Relaxed structures: P-4m2 AlGaAs2(100) [zincblende (110)] on R-3m Ba3V2O8(01-12)

2 cells of AlGaAs2(100) on 1 of Ba3V2O8(01-12), with [001] along [2-1-10]; the film is strained by +1.4% and −2.0% in the plane and −0.1% along its normal. The learned potential PET-MAD placed the film on the substrate, for up to three pairs of terminations. DFT then relaxed up to 6 Å on each side of the interface, with the rest of the substrate held and the rest of the film rigid, and the same atoms of each slab alone.

The strained slab of P-4m2 AlGaAs2(100) [zincblende (110)] alone (12 Al, 24 As and 12 Ga atoms), relaxed in r2SCAN+rVV10:
48
Lattice="5.7508 0 0 0 7.8337 0 0 0 35.84" pbc="T T F"
As 1.031 1.982 6.701
As 1.031 5.899 6.701
Al 2.24 0.024 7.385
Al 2.24 3.941 7.385
Ga 5.558 1.983 8.847
Ga 5.558 5.9 8.847
As 4.094 0.025 8.94
As 4.094 3.942 8.94
Al 2.654 0.026 10.946
As 1.187 1.984 10.912
Al 2.654 3.943 10.946
As 1.187 5.901 10.912
As 4.081 0.021 12.93
Ga 5.537 1.983 12.93
As 4.081 3.938 12.93
Ga 5.537 5.9 12.93
Al 2.663 0.04 14.926
As 1.217 2 14.926
Al 2.663 3.956 14.926
As 1.217 5.917 14.926
As 4.081 0.021 16.922
Ga 5.537 1.983 16.922
As 4.081 3.938 16.922
Ga 5.537 5.9 16.922
Al 2.663 0.04 18.918
As 1.217 2 18.918
Al 2.663 3.956 18.918
As 1.217 5.917 18.918
As 4.081 0.021 20.914
Ga 5.537 1.983 20.914
As 4.081 3.938 20.914
Ga 5.537 5.9 20.914
Al 2.663 0.04 22.91
As 1.217 2 22.91
Al 2.663 3.956 22.91
As 1.217 5.917 22.91
As 4.052 0.039 24.928
Ga 5.519 1.998 24.882
As 4.052 3.955 24.928
Ga 5.519 5.915 24.882
As 1.225 2.001 26.875
As 1.225 5.918 26.875
Al 2.677 0.043 27
Al 2.677 3.96 27
Ga 5.115 2.004 28.417
Ga 5.115 5.921 28.417
As 3.925 0.046 29.125
As 3.925 3.963 29.125

The interface (12 Al, 24 As, 12 Ba, 12 Ga, 32 O and 8 V atoms), relaxed in r2SCAN+rVV10:
100
Lattice="5.7508 0 0 0 7.8337 0 0 0 56" pbc="T T F"
O 5.738 6.183 7.175
Ba 2.868 5.485 7.743
O 5.718 1.034 7.983
V 5.741 7.279 8.466
O 1.462 3.849 9.275
O 4.288 3.852 9.279
O 1.448 7.022 9.413
O 4.303 7.007 9.435
Ba 2.883 1.533 9.505
V 0 3.64 10.152
O 0.001 2.114 10.911
Ba 2.877 5.387 11.26
O 0 4.824 11.399
O 2.874 0.279 11.831
Ba 0.001 7.557 11.989
O 2.877 3.012 12.328
V 2.875 1.482 13.054
O 1.476 5.928 13.748
O 4.274 5.928 13.748
Ba 0 3.612 13.89
O 1.476 1.297 14.033
O 4.274 1.297 14.033
V 2.875 5.742 14.726
O 2.875 4.199 15.448
Ba 0 7.494 15.739
O 2.875 6.955 15.942
O 0 2.38 16.349
Ba 2.875 1.841 16.552
O 0 5.136 16.842
V 0 3.593 17.565
O 1.399 0.205 18.258
O 4.352 0.205 18.258
Ba 2.875 5.723 18.401
O 1.399 3.407 18.543
O 4.352 3.407 18.543
V 0 0.019 19.237
O 5.74 6.286 19.883
Ba 2.868 1.754 20.304
O 0.009 1.188 20.504
O 2.87 4.467 20.819
Ba 5.738 3.954 20.989
O 2.844 7.226 21.305
V 2.845 5.689 22.029
O 4.248 2.233 22.822
O 1.38 5.48 22.878
O 4.29 5.521 22.918
O 1.536 2.161 23.03
Ba 5.717 7.768 22.994
V 2.979 2.074 23.949
Ba 5.688 3.995 24.504
O 3.245 0.571 24.777
O 3.139 3.423 25.018
As 1.205 6.022 26.488
Ga 2.577 0.164 26.634
As 0.953 1.919 26.657
Ga 2.397 3.88 26.839
Al 5.581 5.973 28.512
As 4.058 0.045 28.58
As 4.098 3.997 28.581
Al 5.481 1.99 28.698
Ga 2.625 0.035 30.585
As 1.211 2.025 30.631
Ga 2.646 4.005 30.587
As 1.156 5.931 30.583
As 4.059 0.064 32.59
Al 5.505 2.02 32.59
As 4.059 3.98 32.59
Al 5.505 5.937 32.59
Ga 2.629 0.046 34.587
As 1.173 2.002 34.586
Ga 2.629 3.963 34.587
As 1.173 5.919 34.586
As 4.059 0.064 36.582
Al 5.505 2.02 36.582
As 4.059 3.98 36.582
Al 5.505 5.937 36.582
Ga 2.629 0.046 38.579
As 1.173 2.002 38.578
Ga 2.629 3.963 38.579
As 1.173 5.919 38.578
As 4.059 0.064 40.574
Al 5.505 2.02 40.575
As 4.059 3.98 40.574
Al 5.505 5.937 40.575
Ga 2.629 0.046 42.571
As 1.173 2.002 42.571
Ga 2.629 3.963 42.571
As 1.173 5.919 42.571
As 4.036 0.045 44.579
Al 5.495 2.004 44.553
As 4.036 3.962 44.579
Al 5.495 5.921 44.553
As 1.184 2.008 46.549
As 1.184 5.925 46.549
Ga 2.649 0.05 46.643
Ga 2.649 3.967 46.643
Al 5.087 2.008 48.114
Al 5.087 5.925 48.114
As 3.876 0.052 48.785
As 3.876 3.969 48.785

The strained slab of P-4m2 AlGaAs2(100) [zincblende (110)] alone (12 Al, 24 As and 12 Ga atoms), relaxed in r2SCAN+rVV10:
48
Lattice="5.7508 0 0 0 7.8337 0 0 0 35.84" pbc="T T F"
As 0.992 1.991 6.717
As 0.992 5.908 6.716
Ga 2.182 0.034 7.423
Ga 2.182 3.951 7.423
Al 5.495 1.995 8.841
Al 5.496 5.912 8.841
As 4.044 0.037 8.964
As 4.043 3.954 8.964
As 1.123 1.998 10.911
As 1.123 5.915 10.911
Ga 2.591 0.039 10.957
Ga 2.591 3.955 10.957
As 4.037 0.043 12.929
Al 5.483 2 12.929
As 4.037 3.96 12.929
Al 5.483 5.917 12.929
Ga 2.607 0.026 14.925
As 1.151 1.981 14.925
Ga 2.607 3.943 14.925
As 1.151 5.898 14.925
As 4.037 0.043 16.921
Al 5.483 2 16.921
As 4.037 3.96 16.921
Al 5.483 5.917 16.921
Ga 2.607 0.026 18.917
As 1.151 1.981 18.917
Ga 2.607 3.943 18.917
As 1.151 5.898 18.917
As 4.037 0.043 20.913
Al 5.483 2 20.913
As 4.037 3.96 20.913
Al 5.483 5.917 20.913
Ga 2.607 0.026 22.909
As 1.151 1.981 22.909
Ga 2.607 3.943 22.909
As 1.151 5.898 22.909
As 4.014 0.025 24.918
Al 5.473 1.984 24.891
As 4.014 3.942 24.918
Al 5.473 5.901 24.891
As 1.163 1.988 26.888
As 1.163 5.905 26.888
Ga 2.627 0.03 26.982
Ga 2.627 3.947 26.982
Al 5.066 1.988 28.453
Al 5.066 5.905 28.453
As 3.855 0.031 29.124
As 3.855 3.948 29.124
